Relaxed structures: P63/mmc Ta2AlC(0001) on Pnma Ru2Si(001)

8 cells of Ta2AlC(0001) on 3 of Ru2Si(001), with [1-100] along [100]; the film is strained by −1.0% and −2.1% in the plane and +1.5% along its normal. The learned potential PET-MAD placed the film on the substrate, for up to three pairs of terminations. DFT then relaxed up to 6 Å on each side of the interface, with the rest of the substrate held and the rest of the film rigid, and the same atoms of each slab alone.

The interface (16 Al, 16 C, 48 Ru, 24 Si and 32 Ta atoms), relaxed in r2SCAN+rVV10:
136
Lattice="0 5.2604 0 -12.0105 0 0 0 0 40.32" pbc="T T F"
Ru -9.009 4.013 6.597
Ru -5.005 4.013 6.597
Ru -1.002 4.013 6.597
Si -9.01 1.542 6.71
Si -5.007 1.542 6.71
Si -1.003 1.542 6.71
Ru -11.007 5.18 7.373
Ru -7.003 5.18 7.373
Ru -3 5.18 7.373
Ru -11.012 2.482 7.871
Ru -7.009 2.482 7.871
Ru -3.005 2.482 7.871
Si -9.008 3.625 8.876
Si -5.005 3.625 8.876
Si -1.001 3.625 8.876
Ru -9.008 0.874 9.052
Ru -5.005 0.874 9.052
Ru -1.002 0.874 9.052
Ru -11.01 4.379 9.932
Ru -7.006 4.379 9.932
Ru -3.003 4.379 9.932
Si -11.01 1.576 10.224
Si -7.007 1.576 10.224
Si -3.003 1.576 10.224
Ru -9.009 2.708 11.101
Ru -5.006 2.708 11.101
Ru -1.002 2.708 11.101
Ru -9.008 0.074 11.628
Ru -5.004 0.074 11.628
Ru -1.001 0.074 11.628
Si -11.01 4.206 12.475
Si -7.006 4.206 12.475
Si -3.003 4.206 12.475
Ru -11.01 1.753 12.713
Ru -7.006 1.753 12.713
Ru -3.003 1.753 12.713
Ru -9.008 3.508 13.68
Ru -5.004 3.508 13.68
Ru -1.001 3.508 13.68
Si -9.008 1.054 13.918
Si -5.004 1.054 13.918
Si -1.001 1.054 13.918
Ru -11.01 5.186 14.765
Ru -7.006 5.186 14.765
Ru -3.003 5.186 14.765
Ru -11.009 2.607 15.272
Ru -7.018 2.598 15.295
Ru -2.99 2.598 15.295
Si -5.004 3.69 16.211
Ru -9.018 0.831 16.339
Ru -5.004 0.804 16.339
Ru -0.99 0.83 16.339
Si -9.058 3.66 16.263
Si -0.949 3.66 16.263
Si -7.014 1.561 17.423
Si -2.994 1.56 17.423
Si -11.009 1.652 17.392
Ru -7.068 4.387 17.441
Ru -2.94 4.386 17.441
Ru -11.009 4.44 17.51
Ru -5.004 2.613 18.39
Ru -8.937 2.515 18.594
Ru -1.07 2.514 18.593
Ru -5.003 5.211 18.984
Ru -8.959 4.993 19.519
Ru -1.048 4.992 19.516
Ru -11.009 1.238 19.723
Si -11.008 3.583 19.7
Si -6.814 3.793 19.789
Si -3.193 3.794 19.79
Ru -6.94 1.328 19.904
Ru -3.066 1.328 19.904
Ta -9.473 2.525 21.716
Ta -0.528 2.525 21.718
Ta -5 5.114 21.812
Ta -11.005 5.138 21.871
Ta -7.962 5.117 21.928
Ta -2.039 5.117 21.928
Ta -6.495 2.523 22.048
Ta -3.506 2.523 22.048
C -11.005 1.675 23.062
C -9.508 4.245 23.134
C -0.493 4.246 23.134
C -8.025 1.641 23.189
C -5 1.6 23.239
C -1.975 1.641 23.189
C -6.485 4.301 23.265
C -3.516 4.301 23.265
Ta -9.53 0.759 24.423
Ta -0.47 0.759 24.423
Ta -11.005 3.369 24.411
Ta -6.512 0.767 24.499
Ta -3.489 0.768 24.499
Ta -8.038 3.396 24.48
Ta -5 3.41 24.505
Ta -1.962 3.396 24.48
Al -9.504 2.508 26.712
Al -6.502 2.508 26.712
Al -3.499 2.508 26.712
Al -0.496 2.508 26.712
Al -11.005 5.138 26.712
Al -8.003 5.138 26.712
Al -5 5.138 26.712
Al -1.998 5.138 26.712
Ta -9.505 0.762 28.961
Ta -6.502 0.762 28.961
Ta -3.499 0.762 28.961
Ta -0.497 0.762 28.961
Ta -11.006 3.392 28.961
Ta -8.003 3.392 28.961
Ta -5.001 3.392 28.961
Ta -1.998 3.392 28.961
C -11.005 1.641 30.251
C -8.002 1.641 30.251
C -5 1.641 30.251
C -1.997 1.641 30.251
C -9.504 4.271 30.251
C -6.501 4.271 30.251
C -3.498 4.271 30.251
C -0.496 4.271 30.251
Ta -9.506 2.522 31.523
Ta -6.503 2.522 31.523
Ta -3.5 2.522 31.523
Ta -0.498 2.522 31.523
Ta -11.007 5.152 31.523
Ta -8.004 5.152 31.523
Ta -5.002 5.152 31.523
Ta -1.999 5.152 31.523
Al -9.506 0.764 33.764
Al -6.503 0.764 33.764
Al -3.5 0.764 33.764
Al -0.498 0.764 33.764
Al -11.007 3.394 33.764
Al -8.004 3.394 33.764
Al -5.002 3.394 33.764
Al -1.999 3.394 33.764

The strained slab of P63/mmc Ta2AlC(0001) alone (16 Al, 16 C and 32 Ta atoms), relaxed in r2SCAN+rVV10:
64
Lattice="0 5.2604 0 -12.0105 0 0 0 0 25.6" pbc="T T F"
Ta -9.503 2.583 6.918
Ta -6.501 2.583 6.918
Ta -3.498 2.583 6.918
Ta -0.495 2.583 6.918
Ta -11.005 5.213 6.918
Ta -8.002 5.213 6.918
Ta -4.999 5.213 6.918
Ta -1.997 5.213 6.918
C -11.005 1.698 8.149
C -8.002 1.698 8.149
C -4.999 1.698 8.149
C -1.997 1.698 8.149
C -9.503 4.328 8.149
C -6.501 4.328 8.149
C -3.498 4.328 8.149
C -0.495 4.328 8.149
Ta -9.503 0.813 9.431
Ta -6.501 0.813 9.431
Ta -3.498 0.813 9.431
Ta -0.495 0.813 9.431
Ta -11.005 3.443 9.431
Ta -8.002 3.443 9.431
Ta -4.999 3.443 9.431
Ta -1.997 3.443 9.431
Al -9.503 2.559 11.687
Al -6.501 2.559 11.687
Al -3.498 2.559 11.687
Al -0.495 2.559 11.687
Al -11.005 5.19 11.687
Al -8.002 5.19 11.687
Al -4.999 5.19 11.687
Al -1.997 5.19 11.687
Ta -9.504 0.813 13.935
Ta -6.501 0.813 13.935
Ta -3.498 0.813 13.935
Ta -0.496 0.813 13.935
Ta -11.005 3.443 13.935
Ta -8.002 3.443 13.935
Ta -5 3.443 13.935
Ta -1.997 3.443 13.935
C -11.004 1.693 15.225
C -8.002 1.693 15.225
C -4.999 1.693 15.225
C -1.996 1.693 15.225
C -9.503 4.323 15.225
C -6.5 4.323 15.225
C -3.498 4.323 15.225
C -0.495 4.323 15.225
Ta -9.505 2.574 16.497
Ta -6.502 2.574 16.497
Ta -3.5 2.574 16.497
Ta -0.497 2.574 16.497
Ta -11.006 5.204 16.497
Ta -8.004 5.204 16.497
Ta -5.001 5.204 16.497
Ta -1.998 5.204 16.497
Al -9.505 0.816 18.738
Al -6.502 0.816 18.738
Al -3.5 0.816 18.738
Al -0.497 0.816 18.738
Al -11.006 3.446 18.738
Al -8.004 3.446 18.738
Al -5.001 3.446 18.738
Al -1.998 3.446 18.738
